Relaxed structures from a DFT study of these cases:
- a Ga vacancy near the interface of amorphous SiO2 on amorphous InGaZnO4
- a Ga vacancy with added H near the interface of amorphous SiO2 on amorphous InGaZnO4

They can include metastable forms and reference structures, such as a clean host or a free molecule. Learned potentials proposed many of the starting structures, and made any amorphous part.

A periodic cell (Ga19HIn20O150Si35Zn20), relaxed in r2SCAN:
245
Lattice="11 0 0 0 11 0 0 0 26.3236" pbc="T T T"
O 6.881 4.542 0.002
Si 9.326 10.088 0.094
O 4.747 10.292 0.107
O 7.631 9.964 0.163
O 9.755 0.561 0.448
O 6.722 1.889 0.406
O 1.563 7.472 0.529
Zn 8.836 2.159 0.644
O 4.645 3.751 0.584
Zn 0.459 5.785 0.597
Ga 6.296 0.153 0.744
O 2.172 2.505 0.75
O 2.09 10.423 0.83
In 5.42 5.798 0.939
O 9.554 6.029 1.007
O 6.658 7.473 1.162
O 10.018 9.045 1.159
In 8.654 7.587 1.91
Ga 0.949 8.745 1.899
Zn 3.022 3.881 1.996
In 1.923 1.012 2.224
O 9.06 3.23 2.223
O 1.082 4.738 2.205
O 6.102 10.786 2.511
O 4.338 5.402 2.695
Zn 4.66 9.385 2.706
O 2.74 8.466 2.835
Ga 10.707 3.624 2.889
O 10.985 7.5 3.09
O 6.036 2.837 3.183
O 0.768 10.261 3.163
O 3.545 10.939 3.333
O 0.477 2.03 3.352
O 3.176 2.547 3.471
Zn 7.897 2.496 3.546
Zn 3.696 6.996 3.737
O 8.186 8.548 3.69
Ga 5.596 4.508 3.799
O 7.056 5.63 3.938
Zn 0.83 5.927 3.898
Zn 7.439 10.293 3.903
In 5.075 1.201 4.039
Ga 2.287 9.842 4.162
O 8.594 0.821 4.291
O 5.164 8.216 4.25
O 10.387 4.558 4.516
In 10.689 0.616 4.684
In 9.985 8.186 4.803
O 2.453 6.145 4.931
Zn 6.848 7.401 4.883
Ga 2.621 2.222 5.206
O 6.175 10.862 5.302
O 1.809 0.575 5.43
In 8.415 4.964 5.441
O 4.819 4.579 5.466
O 7.35 3.14 5.575
O 2.72 9.015 5.716
O 10.626 9.841 5.774
O 8.615 6.994 5.896
O 4.314 1.887 5.965
Zn 5.042 9.294 5.983
O 0.222 7.008 6.112
O 10.181 1.897 6.32
O 1.935 3.57 6.313
Zn 10.938 3.698 6.312
Ga 3.215 5.006 6.288
In 7.986 1.248 6.413
Ga 1.926 7.537 6.499
Ga 5.7 3.506 6.761
O 6.215 7.881 6.93
O 9.521 4.781 7.296
In 2.112 10.515 7.277
O 2.993 6.385 7.456
Ga 10.057 6.636 7.541
O 8.216 10.47 7.461
O 6.715 4.909 7.622
O 4.297 10.156 7.6
Ga 4.625 0.963 7.724
O 6.227 1.847 7.658
Zn 10.106 9.845 7.651
Ga 7.553 8.784 7.818
O 4.099 3.951 7.917
O 1.579 8.649 8.162
O 2.868 1.298 8.331
Zn 10.475 1.709 8.325
O 9.266 8.148 8.307
O 0.41 0.035 8.431
Zn 5.709 6.564 8.432
O 8.59 2.183 8.476
Ga 2.492 3.099 8.461
Ga 8.065 4.042 8.621
O 0.663 3.27 8.793
O 0.351 6.167 8.835
In 2.249 7.018 9.399
O 4.369 7.62 9.439
Ga 6.985 1.425 9.525
O 6.877 8.967 9.539
O 5.192 0.665 9.734
Ga 10.772 4.654 9.703
In 4.841 9.569 9.794
O 6.744 3.239 9.904
Zn 4.97 4.105 9.866
O 8.975 4.811 10.017
Zn 0.996 9.701 9.969
O 3.268 3.137 10.272
O 5.925 5.779 10.314
In 8.49 9.445 10.75
O 2.897 10.141 10.695
O 10.358 10.371 10.726
In 3.174 1.158 10.842
O 3.187 5.777 10.752
O 7.87 0.584 10.918
H 8.776 6.629 10.929
O 1.372 8.102 11.112
O 9.792 2.612 11.41
O 0.543 4.978 11.358
Ga 4.697 6.659 11.388
O 9.141 7.379 11.439
Zn 2.369 4.261 11.551
Ga 10.539 0.946 11.708
In 7.876 3.402 11.698
O 1.276 1.601 11.862
O 4.745 8.468 12.014
O 5.863 2.608 12.314
In 0.183 6.905 12.35
O 7.536 9.392 12.635
Zn 10.716 3.841 12.668
O 7.359 5.106 12.715
In 2.677 8.959 12.715
O 3.662 1.198 12.913
Zn 7.865 0.397 13.003
O 4.469 5.714 13.127
O 9.849 0.083 13.248
Zn 8.39 7.721 13.341
Si 5.177 1.589 13.408
O 5.968 0.163 13.513
O 2.341 4.178 13.486
O 2.111 6.907 13.461
Ga 5.78 9.224 13.464
O 10.172 5.512 13.624
O 10.268 8.404 13.559
O 1.265 10.183 13.684
O 8.216 2.221 13.784
In 1.902 1.944 13.906
Si 3.016 5.628 13.928
In 5.916 4.288 13.967
Si 10.705 9.894 14.021
O 10.86 2.634 14.136
O 6.655 7.793 14.385
O 4.073 9.283 14.444
O 5.092 2.536 14.703
Si 9.398 2.53 14.869
Si 9.713 5.44 15.18
O 8.633 6.641 15.437
O 9.039 4.003 15.472
O 3.342 5.649 15.51
O 6.285 5.375 15.618
Si 6.994 6.788 15.639
O 10.243 10.028 15.577
O 2.18 2.038 15.872
Si 4.028 9.723 16.028
O 9.555 1.517 16.109
O 0.006 5.62 16.123
O 5.337 10.639 16.237
O 2.704 10.533 16.459
O 7.831 10.677 16.598
Si 9.417 10.978 16.585
Si 3.556 5.123 17.027
O 6.622 7.483 17.049
O 4.177 8.473 17.03
Si 2.469 1.036 17.073
O 4.393 3.761 17.051
Si 6.449 0.193 17.256
O 6.295 1.806 17.367
Si 0.541 5.462 17.63
O 2.066 4.918 17.658
Si 4.949 2.539 17.924
Si 5.209 7.537 17.851
O 3.774 1.428 17.97
O 4.413 6.141 17.961
O 1.244 1.048 18.123
O 9.981 10.747 18.077
O 0.508 6.952 18.276
O 10.563 4.493 18.491
O 6.292 10.601 18.76
Si 10.932 0.703 18.967
O 10.045 2.022 19.294
O 5.643 8.113 19.312
O 5.325 3.086 19.41
O 2.532 8.063 19.618
Si 1.079 7.345 19.721
Si 10.325 3.53 19.768
Si 5.753 9.629 19.917
O 0.356 10.987 20.345
O 3.108 4.041 20.435
O 4.229 9.95 20.381
O 0.08 8.367 20.48
O 1.255 6.001 20.594
O 0.647 3.471 20.69
Si 4.687 3.849 20.664
O 9.104 4.074 20.711
O 5.278 5.349 20.869
Si 3.255 8.773 20.892
Si 1.744 4.557 21.102
Si 0.55 9.702 21.285
O 6.631 9.774 21.263
O 4.011 7.616 21.753
O 2.089 9.483 21.757
O 4.939 3.005 22.02
Si 5.004 6.384 22.08
Si 8.806 3.938 22.294
O 6.459 6.957 22.445
O 7.52 3.004 22.55
O 10.714 9.897 22.631
O 1.909 4.691 22.7
Si 6.66 10.349 22.796
O 5.999 0.823 22.895
O 8.879 8.033 22.858
Si 6.074 2.421 23.004
O 10.141 3.4 23.032
O 8.521 5.391 23.026
O 8.235 10.585 23.134
Si 7.84 6.866 23.233
O 4.37 5.531 23.335
Si 9.382 9.49 23.399
Si 2.915 5.04 23.901
O 5.99 9.349 23.855
O 5.753 2.891 24.527
Si 10.564 3.423 24.601
O 2.365 6.335 24.725
O 2.963 3.684 24.804
O 7.575 6.914 24.845
O 0.735 2.338 24.85
O 9.714 9.454 24.974
O 2.841 9.075 25.097
O 2.991 0.91 25.154
O 10.905 4.92 25.184
O 9.134 3.162 25.362
Si 2.247 2.358 25.454
In 8.709 5.262 25.65
Si 2.759 7.559 25.715
In 6.181 8.446 25.651
Si 3.153 10.462 25.923
Si 5.943 3.207 26.1
O 4.313 7.263 26.195

A periodic cell (Ga19HIn20O150Si35Zn20), relaxed in r2SCAN:
245
Lattice="11 0 0 0 11 0 0 0 26.3236" pbc="T T T"
Si 9.319 10.102 0.103
O 4.733 10.303 0.129
O 7.625 9.985 0.169
O 6.714 1.906 0.404
O 9.754 0.571 0.465
O 1.554 7.484 0.544
O 4.639 3.771 0.581
Zn 0.461 5.79 0.61
Ga 6.287 0.172 0.746
Zn 8.829 2.168 0.657
O 2.154 2.528 0.753
O 2.066 10.444 0.83
In 5.425 5.811 0.945
O 9.56 6.03 1.034
O 6.689 7.467 1.171
O 10.008 9.052 1.165
Ga 0.917 8.765 1.913
Zn 3.012 3.905 1.993
In 8.676 7.587 1.963
In 1.884 1.036 2.22
O 9.052 3.234 2.235
O 1.066 4.76 2.233
O 6.088 10.814 2.513
O 4.328 5.429 2.694
Zn 4.622 9.421 2.693
O 2.677 8.492 2.849
Ga 10.68 3.655 2.924
O 10.922 7.533 3.123
O 6.026 2.883 3.174
O 0.735 10.306 3.157
O 3.511 10.96 3.318
O 0.485 2.078 3.406
O 3.177 2.566 3.451
Zn 7.884 2.526 3.568
Zn 3.654 7.02 3.72
O 8.167 8.561 3.738
Ga 5.584 4.546 3.809
Zn 0.782 5.957 3.915
Zn 7.398 10.309 3.931
In 5.044 1.24 3.999
O 7.048 5.667 3.988
O 5.128 8.237 4.212
Ga 2.249 9.88 4.173
O 8.581 0.827 4.29
O 10.325 4.605 4.536
In 10.67 0.627 4.697
O 2.414 6.187 4.933
Zn 6.802 7.435 4.891
In 9.953 8.216 4.869
Ga 2.587 2.264 5.177
O 6.095 10.89 5.285
O 1.815 0.602 5.424
O 4.792 4.626 5.467
In 8.344 5.009 5.541
O 7.324 3.141 5.563
O 2.724 9.035 5.715
O 10.774 9.832 5.787
O 4.298 1.95 5.94
O 8.585 7.061 6.017
Zn 4.973 9.307 5.951
O 0.185 7.012 6.162
O 10.164 1.924 6.321
O 1.905 3.605 6.274
Zn 10.913 3.736 6.306
Ga 3.179 5.033 6.287
In 7.966 1.267 6.407
Ga 1.896 7.565 6.49
Ga 5.658 3.507 6.74
O 6.155 7.896 6.91
O 8.291 10.361 7.142
O 9.504 4.793 7.339
In 2.075 10.534 7.268
O 2.945 6.405 7.46
Ga 4.587 0.978 7.642
O 6.725 4.893 7.57
Ga 10.028 6.654 7.603
Zn 10.131 9.856 7.648
O 4.271 10.175 7.592
O 6.194 1.833 7.652
Ga 7.536 8.8 7.725
O 4.071 3.978 7.911
O 1.525 8.673 8.155
O 2.865 1.313 8.309
Zn 10.458 1.745 8.316
O 0.398 0.076 8.445
Zn 5.684 6.573 8.412
O 9.228 8.18 8.423
O 8.543 2.13 8.464
Ga 2.49 3.107 8.489
Ga 8.018 4.015 8.636
O 0.663 3.288 8.775
O 0.286 6.19 8.917
In 2.207 7.045 9.396
O 4.325 7.662 9.437
O 6.911 9.196 9.439
Ga 6.9 1.455 9.534
Ga 10.765 4.628 9.748
O 5.178 0.67 9.775
In 4.836 9.591 9.752
O 6.677 3.269 9.89
Zn 4.947 4.183 9.855
Zn 1.001 9.733 9.977
O 8.979 4.598 10.069
O 3.271 3.12 10.286
O 5.973 5.831 10.305
In 8.623 8.99 10.605
O 10.259 10.304 10.642
O 3.208 5.746 10.661
O 2.897 10.134 10.69
In 3.232 1.147 10.862
O 7.914 0.994 11.04
O 1.359 8.119 11.127
Ga 4.679 6.713 11.273
O 0.598 4.943 11.366
O 10.003 2.598 11.479
Ga 10.522 0.839 11.646
Zn 2.452 4.271 11.582
O 9.167 7.275 11.617
In 7.959 3.132 11.674
O 1.3 1.379 11.85
H 7.166 5.462 11.894
O 4.755 8.479 11.998
O 5.815 2.571 12.335
In 0.158 6.882 12.335
O 7.554 9.396 12.463
O 7.436 4.915 12.66
In 2.695 8.951 12.7
Zn 10.959 3.791 12.761
Zn 7.912 0.305 12.94
O 3.691 1.08 12.951
O 4.468 5.72 13.07
O 9.898 0.001 13.238
Si 5.194 1.521 13.442
O 2.135 6.96 13.445
Zn 8.485 7.846 13.355
Ga 5.797 9.209 13.424
O 6.024 0.11 13.526
O 2.307 4.243 13.483
O 10.305 5.431 13.646
O 10.393 8.369 13.709
O 8.248 2.127 13.771
O 1.322 10.228 13.797
In 1.803 1.449 13.924
In 5.831 4.246 13.903
Si 3.017 5.663 13.907
Si 10.746 9.882 14.099
O 10.896 2.523 14.167
O 6.755 7.865 14.368
O 4.093 9.268 14.442
O 5.167 2.465 14.738
Si 9.407 2.48 14.861
Si 9.753 5.397 15.159
O 9.047 3.968 15.416
O 8.665 6.6 15.366
O 6.283 5.393 15.483
O 3.371 5.681 15.49
Si 7.033 6.775 15.58
O 10.279 10.07 15.64
O 2.21 1.93 15.816
Si 4.057 9.689 16.031
O 9.538 1.524 16.151
O -0.001 5.585 16.155
O 5.337 10.645 16.241
O 2.723 10.466 16.503
O 7.832 10.666 16.617
Si 9.41 10.99 16.639
O 4.389 3.748 17.007
Si 3.579 5.13 17
O 6.683 7.428 17.017
O 4.246 8.435 17.016
Si 2.48 0.988 17.073
Si 6.447 0.192 17.266
O 6.296 1.803 17.381
Si 0.56 5.453 17.647
O 2.095 4.941 17.651
Si 5.278 7.5 17.834
Si 4.941 2.543 17.907
O 4.471 6.11 17.947
O 3.768 1.427 17.968
O 1.235 1.027 18.101
O 9.959 10.751 18.133
O 0.5 6.945 18.286
O 10.604 4.474 18.519
O 6.295 10.596 18.767
Si 10.947 0.7 18.992
O 10.069 2.018 19.329
O 5.706 8.09 19.293
O 5.302 3.108 19.39
O 2.53 8.034 19.622
Si 1.065 7.342 19.731
Si 10.349 3.525 19.8
Si 5.77 9.603 19.913
O 4.238 9.909 20.356
O 0.406 10.994 20.362
O 3.114 4.092 20.451
O 0.08 8.383 20.481
O 1.216 6.002 20.615
O 0.667 3.462 20.73
Si 4.69 3.86 20.662
O 9.118 4.077 20.723
O 5.318 5.341 20.887
Si 3.262 8.745 20.889
Si 1.744 4.574 21.127
Si 0.571 9.702 21.3
O 6.629 9.761 21.27
O 4.023 7.594 21.75
O 2.108 9.46 21.765
O 4.935 2.994 22.007
Si 5.025 6.375 22.094
Si 8.806 3.946 22.305
O 6.469 6.97 22.464
O 7.514 3.018 22.553
O 10.733 9.904 22.643
O 1.913 4.72 22.722
Si 6.669 10.35 22.799
O 6.007 0.825 22.891
O 8.895 8.041 22.864
Si 6.07 2.424 23.001
O 10.136 3.405 23.047
O 8.528 5.401 23.03
O 8.247 10.592 23.119
Si 7.856 6.876 23.244
O 4.385 5.528 23.349
Si 9.392 9.502 23.403
Si 2.928 5.05 23.919
O 6.007 9.361 23.873
O 5.741 2.894 24.522
Si 10.561 3.433 24.615
O 2.966 3.687 24.808
O 2.387 6.341 24.754
O 0.732 2.345 24.853
O 7.595 6.928 24.855
O 9.711 9.475 24.981
O 2.835 9.085 25.111
O 2.99 0.923 25.164
O 10.907 4.929 25.196
O 9.133 3.175 25.379
Si 2.241 2.369 25.459
In 8.712 5.276 25.674
Si 2.761 7.574 25.741
In 6.201 8.453 25.668
Si 3.142 10.475 25.935
Si 5.934 3.221 26.094
O 4.317 7.292 26.228
O 6.872 4.556 26.313

A periodic cell (Ga19HIn20O150Si35Zn20), relaxed in r2SCAN:
245
Lattice="11 0 0 0 11 0 0 0 26.3236" pbc="T T T"
Si 9.312 10.106 0.1
O 7.618 9.989 0.167
O 4.706 10.298 0.186
O 6.712 1.913 0.404
O 9.745 0.576 0.461
O 1.551 7.485 0.537
O 4.635 3.779 0.587
Zn 0.468 5.791 0.605
Ga 6.285 0.18 0.74
Zn 8.825 2.175 0.667
O 2.143 2.539 0.75
O 2.026 10.445 0.817
In 5.43 5.816 0.954
O 9.568 6.029 1.036
O 6.71 7.461 1.172
O 10.006 9.059 1.16
Ga 0.903 8.782 1.899
Zn 3.009 3.916 1.989
In 8.697 7.587 1.977
In 1.859 1.048 2.208
O 9.054 3.247 2.24
O 1.071 4.777 2.242
O 6.096 10.854 2.51
Zn 4.6 9.46 2.614
O 4.325 5.445 2.698
O 2.637 8.507 2.836
Ga 10.681 3.676 2.928
O 10.9 7.542 3.123
O 0.712 10.328 3.15
O 6.039 2.917 3.182
O 3.497 10.979 3.278
O 0.487 2.1 3.414
O 3.183 2.582 3.441
Zn 7.887 2.546 3.581
Zn 3.64 7.05 3.693
O 8.18 8.592 3.74
Ga 5.585 4.573 3.814
Zn 0.778 5.977 3.927
Zn 7.397 10.341 3.929
In 5.028 1.27 3.969
O 7.051 5.699 3.978
O 5.114 8.28 4.122
Ga 2.238 9.904 4.154
O 8.583 0.854 4.298
O 10.318 4.624 4.541
In 10.671 0.643 4.703
Zn 6.79 7.485 4.812
O 2.421 6.212 4.937
In 9.971 8.243 4.881
Ga 2.581 2.278 5.165
O 6.078 10.936 5.262
O 1.826 0.611 5.403
O 4.8 4.653 5.474
In 8.353 5.05 5.524
O 7.328 3.184 5.596
O 2.751 9.059 5.686
O 10.839 9.841 5.789
O 4.298 1.98 5.93
Zn 4.961 9.368 5.873
O 8.615 7.093 6.035
O 1.876 3.636 6.219
O 0.239 7.033 6.165
O 10.167 1.912 6.343
Zn 10.89 3.725 6.322
Ga 3.164 5.016 6.263
In 7.968 1.282 6.42
Ga 1.964 7.58 6.485
Ga 5.641 3.506 6.744
O 6.149 7.95 6.769
O 8.297 10.314 7.018
O 9.48 4.816 7.336
In 2.06 10.53 7.25
O 3.186 6.477 7.401
Ga 4.578 0.964 7.629
O 6.176 1.836 7.647
O 6.623 4.944 7.616
Ga 10.071 6.664 7.594
Zn 10.111 9.877 7.621
O 4.281 10.156 7.578
Ga 7.556 8.758 7.667
O 4.023 3.989 7.92
Zn 5.337 6.587 7.986
O 1.632 8.636 8.159
O 2.85 1.295 8.254
O 0.39 0.042 8.448
Zn 10.438 1.724 8.359
O 9.262 8.186 8.412
O 8.516 2.138 8.463
Ga 2.493 3.066 8.538
Ga 7.983 4.056 8.644
O 0.662 3.266 8.763
O 0.399 6.143 8.839
In 2.303 7.011 9.404
O 6.946 9.255 9.36
Ga 6.864 1.474 9.532
O 4.471 7.562 9.472
Ga 10.78 4.634 9.711
In 4.857 9.553 9.706
O 5.159 0.651 9.758
O 6.646 3.296 9.879
Zn 4.924 4.224 9.903
O 9.001 4.62 10.039
Zn 1.032 9.693 9.982
O 3.269 3.057 10.306
O 3.337 5.641 10.614
In 8.636 9.043 10.566
O 6.098 5.774 10.683
O 2.923 10.101 10.671
O 10.321 10.302 10.691
In 3.277 1.1 10.935
O 7.857 0.971 11.034
O 1.42 8.046 11.108
O 9.955 2.516 11.428
O 0.588 4.933 11.354
H 6.736 5.449 11.404
Ga 4.695 6.683 11.405
O 9.201 7.295 11.528
Zn 2.413 4.245 11.563
Ga 10.611 0.819 11.733
In 7.924 3.115 11.69
O 1.351 1.448 11.909
O 4.726 8.458 12.039
O 5.814 2.462 12.307
In 0.158 6.87 12.337
O 7.528 9.374 12.415
Zn 10.752 3.804 12.679
O 7.444 4.839 12.682
In 2.686 8.915 12.745
Zn 7.926 0.261 12.94
O 3.702 1.038 13.029
O 4.466 5.666 13.129
Zn 8.436 7.755 13.246
O 9.889 10.963 13.261
O 2.126 6.844 13.428
Si 5.22 1.48 13.475
O 2.365 4.114 13.491
Ga 5.794 9.18 13.454
O 6.05 0.069 13.587
O 10.254 5.433 13.648
O 10.321 8.315 13.697
O 1.302 10.121 13.75
O 8.25 2.054 13.8
In 1.92 1.862 13.936
In 5.954 4.225 13.941
Si 3.022 5.575 13.938
O 10.874 2.559 14.128
Si 10.746 9.818 14.096
O 6.795 7.827 14.343
O 4.109 9.217 14.481
O 5.187 2.469 14.738
Si 9.417 2.445 14.871
Si 9.733 5.363 15.178
O 9.029 3.926 15.43
O 6.234 5.416 15.54
O 3.316 5.62 15.523
O 8.657 6.553 15.46
Si 7.034 6.773 15.606
O 10.281 10.003 15.643
O 2.192 2.023 15.895
O 9.604 1.483 16.148
O 0.013 5.521 16.145
Si 4.048 9.694 16.052
O 5.349 10.621 16.266
O 2.721 10.515 16.462
O 7.85 10.665 16.626
Si 9.437 10.951 16.636
O 4.401 3.733 17.046
Si 3.572 5.103 17.036
O 6.636 7.491 17.001
Si 2.479 1.011 17.089
O 4.184 8.461 17.076
Si 6.464 0.175 17.281
O 6.305 1.786 17.397
Si 0.554 5.422 17.649
O 2.091 4.915 17.698
Si 5.246 7.514 17.844
Si 4.953 2.521 17.935
O 3.78 1.407 17.99
O 4.46 6.112 17.951
O 1.248 1.014 18.131
O 9.982 10.717 18.134
O 0.484 6.921 18.277
O 10.588 4.451 18.52
O 6.311 10.581 18.784
Si 10.949 0.679 18.999
O 10.062 1.993 19.333
O 5.696 8.079 19.308
O 5.315 3.08 19.419
O 2.515 8.02 19.616
Si 1.051 7.325 19.721
Si 10.343 3.502 19.801
Si 5.761 9.594 19.924
O 4.224 9.899 20.352
O 0.398 10.979 20.375
O 3.115 4.085 20.454
O 0.068 8.367 20.476
O 1.205 5.988 20.609
O 0.664 3.448 20.729
Si 4.689 3.847 20.676
O 9.112 4.054 20.723
O 5.325 5.326 20.893
Si 3.251 8.73 20.881
Si 1.739 4.564 21.123
Si 0.562 9.681 21.301
O 6.606 9.752 21.29
O 4.016 7.579 21.74
O 2.098 9.435 21.767
O 4.92 2.987 22.026
Si 5.022 6.368 22.091
Si 8.799 3.933 22.304
O 6.461 6.972 22.468
O 7.506 3.008 22.558
O 10.727 9.886 22.646
O 1.909 4.716 22.719
Si 6.656 10.345 22.813
O 5.998 0.821 22.911
O 8.888 8.033 22.863
Si 6.062 2.42 23.012
O 10.129 3.396 23.049
O 8.521 5.392 23.02
O 8.237 10.582 23.124
Si 7.851 6.865 23.239
O 4.384 5.523 23.349
Si 9.384 9.492 23.403
Si 2.926 5.047 23.915
O 5.991 9.367 23.897
O 5.736 2.9 24.53
Si 10.559 3.429 24.615
O 0.729 2.339 24.848
O 2.964 3.683 24.805
O 2.392 6.338 24.754
O 7.596 6.916 24.852
O 9.701 9.47 24.982
O 2.84 9.084 25.113
O 2.993 0.922 25.174
O 10.909 4.925 25.195
O 9.132 3.175 25.385
Si 2.238 2.368 25.456
In 8.714 5.274 25.681
Si 2.763 7.571 25.741
In 6.216 8.438 25.674
Si 3.126 10.472 25.944
Si 5.93 3.228 26.099
O 4.319 7.295 26.238
O 6.872 4.559 26.321

A periodic cell (Ga19HIn20O150Si35Zn20), relaxed in r2SCAN:
245
Lattice="11 0 0 0 11 0 0 0 26.3236" pbc="T T T"
O 6.871 4.556 0.02
Si 9.309 10.092 0.095
O 4.735 10.31 0.082
O 7.616 9.977 0.168
O 9.748 0.569 0.411
O 6.705 1.906 0.406
O 1.549 7.5 0.528
Zn 8.839 2.165 0.621
O 4.623 3.78 0.565
Zn 0.463 5.802 0.563
Ga 6.274 0.169 0.725
O 2.157 2.529 0.724
O 2.086 10.445 0.832
In 5.398 5.813 0.943
O 9.564 6.06 0.982
O 6.641 7.483 1.163
O 9.999 9.067 1.178
In 8.639 7.584 1.904
Ga 0.926 8.758 1.9
Zn 3.005 3.902 1.985
O 9.047 3.317 2.141
In 1.923 1.043 2.208
O 1.083 4.778 2.183
O 6.077 10.792 2.492
O 4.311 5.436 2.701
Zn 4.65 9.388 2.712
Ga 10.689 3.673 2.845
O 2.743 8.482 2.83
O 5.981 2.884 3.14
O 10.975 7.53 3.105
O 0.741 10.263 3.171
O 0.426 2.052 3.26
O 3.547 10.953 3.339
O 3.127 2.547 3.436
Zn 7.862 2.615 3.459
O 8.153 8.552 3.663
Ga 5.574 4.547 3.807
Zn 3.673 7.016 3.772
Zn 7.494 10.333 3.806
O 7.035 5.662 3.95
Zn 0.831 5.956 3.882
In 5.09 1.218 4.015
O 8.572 0.919 4.141
Ga 2.28 9.865 4.143
O 5.148 8.243 4.294
O 10.37 4.61 4.472
In 10.652 0.666 4.613
In 9.956 8.24 4.795
Zn 6.855 7.431 4.892
O 2.421 6.176 4.967
Ga 2.591 2.217 5.184
O 6.284 10.895 5.275
O 1.729 0.579 5.397
O 7.345 3.183 5.487
O 4.784 4.605 5.471
In 8.405 4.986 5.473
O 2.602 9.046 5.711
O 10.102 10.014 5.764
O 4.285 1.863 5.894
O 8.609 7.011 5.889
Zn 5.114 9.337 5.974
O 0.193 7.16 6.147
O 10.138 1.95 6.249
O 1.891 3.583 6.243
In 7.976 1.244 6.26
Zn 10.919 3.754 6.256
Ga 3.17 4.992 6.317
Ga 1.924 7.554 6.532
Ga 5.692 3.531 6.726
O 6.246 7.947 7.004
O 9.571 4.842 7.306
In 2.115 10.55 7.269
O 6.243 1.875 7.497
O 2.951 6.376 7.492
Ga 10.003 6.718 7.523
O 4.292 10.153 7.518
O 6.719 4.905 7.607
Ga 4.637 0.965 7.686
Zn 10.022 9.972 7.7
O 7.979 10.733 7.828
O 4.071 3.927 7.908
Ga 7.489 8.897 7.968
O 2.872 1.306 8.228
O 1.618 8.72 8.216
Zn 10.509 1.795 8.254
O 9.231 8.274 8.266
O 0.383 0.098 8.395
O 8.654 2.282 8.436
Zn 5.697 6.575 8.457
Ga 2.517 3.056 8.553
Ga 7.938 3.999 8.699
O 0.69 3.333 8.828
O 0.3 6.303 8.873
Ga 7.146 1.17 9.182
In 2.238 7.074 9.434
O 5.277 0.613 9.544
O 4.336 7.622 9.497
Ga 10.829 4.749 9.672
O 6.882 8.908 9.705
O 6.718 3.054 9.846
In 4.843 9.574 9.795
Zn 4.992 3.985 9.868
O 8.969 4.952 9.944
Zn 1.085 9.803 10.022
O 3.27 3.1 10.33
O 5.853 5.679 10.267
H 8.733 5.784 10.424
O 7.814 0.504 10.815
O 3.037 5.753 10.812
O 3.007 10.239 10.795
O 10.437 10.448 10.773
In 8.592 9.397 10.862
In 3.452 1.212 11.161
O 1.427 8.173 11.154
Ga 4.636 6.588 11.331
O 9.63 2.5 11.412
O 9.211 7.399 11.445
O 0.325 4.91 11.454
Zn 2.164 4.188 11.562
In 7.514 2.442 11.726
Ga 10.627 0.994 11.802
O 1.354 1.675 11.931
O 5.437 2.025 12.1
O 4.766 8.37 12.073
In 0.191 6.929 12.327
Zn 9.878 4.041 12.585
O 7.666 4.274 12.686
In 2.734 8.937 12.774
O 7.609 9.343 12.772
O 4.582 5.63 13.108
O 3.523 0.947 13.348
Zn 8.516 7.604 13.274
O 9.917 10.99 13.306
O 2.177 6.841 13.426
O 2.438 4.138 13.49
Ga 5.807 9.019 13.527
Zn 7.937 0.061 13.587
Si 5.085 1.369 13.57
O 9.907 5.674 13.691
O 10.349 8.325 13.713
O 5.965 10.974 13.697
O 1.327 10.105 13.761
Si 3.107 5.585 13.901
O 8.151 1.905 14.024
In 1.781 2.109 13.984
O 10.697 2.756 13.99
In 6.076 4.274 14.014
Si 10.791 9.819 14.115
O 6.821 7.591 14.34
O 4.136 9.101 14.554
O 5.312 2.499 14.667
Si 9.393 2.49 14.929
Si 9.668 5.416 15.291
O 8.968 3.961 15.495
O 3.41 5.643 15.492
O 6.323 5.338 15.685
Si 7.044 6.742 15.737
O 10.295 10.009 15.66
O 8.67 6.575 15.828
O 2.025 2.099 15.965
O 0.068 5.486 16.085
Si 4.022 9.696 16.084
O 9.748 1.521 16.172
O 5.35 10.587 16.303
O 2.715 10.585 16.385
O 7.871 10.763 16.519
Si 9.476 10.991 16.637
O 4.425 3.735 17.019
Si 3.601 5.107 17.006
O 6.518 7.593 16.996
Si 2.428 1.04 17.083
O 4.074 8.524 17.189
Si 6.483 0.176 17.269
O 6.294 1.778 17.407
O 2.116 4.901 17.648
Si 0.591 5.429 17.608
Si 4.942 2.524 17.928
Si 5.164 7.556 17.888
O 3.75 1.434 17.957
O 4.442 6.122 17.957
O 1.252 0.925 18.185
O 0.548 6.938 18.22
O 9.929 10.734 18.157
O 10.597 4.494 18.487
O 6.401 10.543 18.761
Si 10.913 0.688 19.023
O 10.055 2.035 19.288
O 5.672 8.079 19.347
O 5.303 3.083 19.412
O 2.554 8.055 19.596
Si 1.095 7.347 19.675
Si 10.333 3.541 19.766
Si 5.798 9.607 19.923
O 4.265 9.947 20.347
O 0.285 0.012 20.432
O 0.102 8.382 20.428
O 3.099 4.044 20.451
O 1.247 6.005 20.556
O 0.644 3.476 20.701
Si 4.677 3.846 20.672
O 9.102 4.092 20.692
O 5.274 5.343 20.872
Si 3.274 8.781 20.861
Si 1.734 4.574 21.1
Si 0.556 9.687 21.294
O 6.655 9.773 21.276
O 4.01 7.624 21.741
O 2.111 9.504 21.716
O 4.932 2.995 22.023
Si 4.995 6.388 22.074
Si 8.8 3.948 22.276
O 6.447 6.962 22.443
O 7.515 3.011 22.523
O 1.883 4.741 22.696
O 10.76 9.805 22.673
Si 6.695 10.356 22.803
O 6.028 0.828 22.909
O 8.865 8.022 22.855
Si 6.079 2.428 23.004
O 10.135 3.41 23.008
O 8.506 5.391 23.017
O 8.277 10.586 23.122
Si 7.824 6.861 23.234
O 4.354 5.546 23.331
Si 9.392 9.463 23.41
Si 2.899 5.059 23.897
O 6.024 9.358 23.86
O 5.762 2.914 24.522
Si 10.55 3.429 24.579
O 2.354 6.343 24.742
O 0.72 2.343 24.826
O 2.951 3.688 24.774
O 7.559 6.906 24.845
O 9.691 9.421 24.99
O 2.974 0.921 25.137
O 2.822 9.092 25.091
O 10.893 4.921 25.171
O 9.114 3.166 25.329
Si 2.23 2.37 25.432
In 8.698 5.259 25.654
Si 2.748 7.58 25.718
In 6.176 8.45 25.652
Si 3.139 10.479 25.914
Si 5.932 3.228 26.099
O 4.301 7.286 26.196
